Relaxed surfaces of BeZn5P4 (Pmmn)

Miller indices refer to the conventional cell with roughly a = 7.9 Å, b = 7.9 Å, c = 11.2 Å. A slab's termination, or an adsorbate's site, needn't be the most stable one. Unless it was free, the lattice is the bulk crystal's, which may come from another functional.

A (011) slab with CO added as an adsorbate (Be8COP32Zn40), relaxed in r2SCAN with the first 55 atoms held:
82
Lattice="7.9485 0 0 0 13.6491 0 0 0 25.2668" pbc="T T F"
Zn 0 4.416 6.196
Zn 2.132 0.937 6.264
Zn 5.817 0.937 6.264
Zn 2.001 7.771 6.262
Zn 5.947 7.771 6.262
P 2.111 10.168 6.256
P 5.838 10.168 6.256
Be 3.974 11.253 6.255
Zn 3.974 4.338 6.355
P 0 6.707 6.38
P 1.948 3.196 6.462
P 6 3.196 6.462
P 3.974 6.651 6.496
P 0 0.061 6.698
P 3.974 13.302 6.782
Zn 0 9.581 7.35
Zn 3.974 9.248 7.569
Zn 1.534 12.08 7.57
Zn 6.415 12.08 7.57
Be 0 2.027 7.673
Zn 0 6.348 8.7
Zn 2.259 3.276 8.823
Zn 5.689 3.276 8.823
Zn 3.974 6.248 8.83
Be 3.974 13.571 8.985
P 0 8.969 9.626
P 3.974 1.941 9.833
P 0 2.361 9.799
P 1.92 5.436 9.797
P 6.028 5.436 9.797
P 3.974 8.874 9.839
P 2.047 12.412 9.838
P 5.901 12.412 9.838
Zn 1.937 7.89 10.338
Zn 6.012 7.89 10.338
Zn 0 11.222 10.373
Zn 3.974 11.15 10.394
Zn 1.725 0.971 10.626
Zn 6.224 0.971 10.626
Be 0 4.323 10.736
Be 3.974 2.111 12.03
Zn 2.25 5.463 12.141
Zn 5.699 5.463 12.141
Zn 0 8.933 12.373
Zn 3.974 8.862 12.393
Zn 2.037 12.193 12.428
Zn 5.911 12.193 12.428
P 0 4.493 12.934
P 1.927 7.672 12.929
P 6.022 7.672 12.929
P 0 11.209 12.928
P 2.054 0.998 12.97
P 5.894 0.998 12.97
P 3.974 4.073 12.968
P 3.974 11.114 13.14
Be 0 6.518 13.781
Zn 1.71 3.153 13.944
Zn 6.239 3.152 13.943
Zn 0 0.15 13.954
Zn 3.974 0.091 14.06
Be 3.976 4.401 15.096
Zn 2.458 8 15.194
Zn 5.489 8.001 15.194
Zn 0.001 10.649 15.164
Zn 3.975 10.564 15.419
P 0.001 6.755 15.979
P 3.975 6.369 16.084
P 2.03 3.221 16.304
P 5.915 3.223 16.302
P 0 13.443 16.293
Zn 7.946 2.092 16.412
P 3.974 13.354 16.376
Zn 1.843 5.476 16.493
Zn 6.106 5.477 16.495
P 1.888 9.921 16.472
P 6.062 9.92 16.473
Zn 1.956 12.311 16.515
Zn 5.992 12.311 16.513
Zn 3.973 1.997 16.556
Be 0 8.743 16.805
C 0.012 8.686 18.553
O 0.023 8.717 19.682

A (011) slab with CO added as an adsorbate (Be8COP32Zn40), relaxed in r2SCAN with the first 55 atoms held:
82
Lattice="7.9485 0 0 0 13.6491 0 0 0 25.2668" pbc="T T F"
Zn 0 4.416 6.196
Zn 2.132 0.937 6.264
Zn 5.817 0.937 6.264
Zn 2.001 7.771 6.262
Zn 5.947 7.771 6.262
P 2.111 10.168 6.256
P 5.838 10.168 6.256
Be 3.974 11.253 6.255
Zn 3.974 4.338 6.355
P 0 6.707 6.38
P 1.948 3.196 6.462
P 6 3.196 6.462
P 3.974 6.651 6.496
P 0 0.061 6.698
P 3.974 13.302 6.782
Zn 0 9.581 7.35
Zn 3.974 9.248 7.569
Zn 1.534 12.08 7.57
Zn 6.415 12.08 7.57
Be 0 2.027 7.673
Zn 0 6.348 8.7
Zn 2.259 3.276 8.823
Zn 5.689 3.276 8.823
Zn 3.974 6.248 8.83
Be 3.974 13.571 8.985
P 0 8.969 9.626
P 3.974 1.941 9.833
P 0 2.361 9.799
P 1.92 5.436 9.797
P 6.028 5.436 9.797
P 3.974 8.874 9.839
P 2.047 12.412 9.838
P 5.901 12.412 9.838
Zn 1.937 7.89 10.338
Zn 6.012 7.89 10.338
Zn 0 11.222 10.373
Zn 3.974 11.15 10.394
Zn 1.725 0.971 10.626
Zn 6.224 0.971 10.626
Be 0 4.323 10.736
Be 3.974 2.111 12.03
Zn 2.25 5.463 12.141
Zn 5.699 5.463 12.141
Zn 0 8.933 12.373
Zn 3.974 8.862 12.393
Zn 2.037 12.193 12.428
Zn 5.911 12.193 12.428
P 0 4.493 12.934
P 1.927 7.672 12.929
P 6.022 7.672 12.929
P 0 11.209 12.928
P 2.054 0.998 12.97
P 5.894 0.998 12.97
P 3.974 4.073 12.968
P 3.974 11.114 13.14
Be 0.051 6.504 13.782
Zn 7.944 0.187 13.94
Zn 1.663 3.131 13.92
Zn 6.221 3.163 14.022
Zn 3.979 0.087 14.07
Be 3.616 4.51 15.011
Zn 2.411 7.981 15.203
Zn 5.545 7.996 15.211
Zn 0.021 10.851 15.204
Zn 3.985 10.49 15.413
P 3.972 6.369 16.024
P 0.018 6.768 15.97
P 2.147 3.317 16.26
P 0.063 13.422 16.271
Zn 0.157 2.084 16.437
P 6.097 3.179 16.399
Zn 6.109 5.444 16.418
P 4.004 13.396 16.392
Be 7.933 8.824 16.486
P 1.87 9.894 16.519
P 6.092 9.936 16.511
Zn 2.026 12.284 16.501
Zn 6.011 12.344 16.511
Zn 4.101 2.052 16.555
Zn 1.833 5.559 16.838
C 2.183 6.034 18.861
O 2.617 6.392 19.838
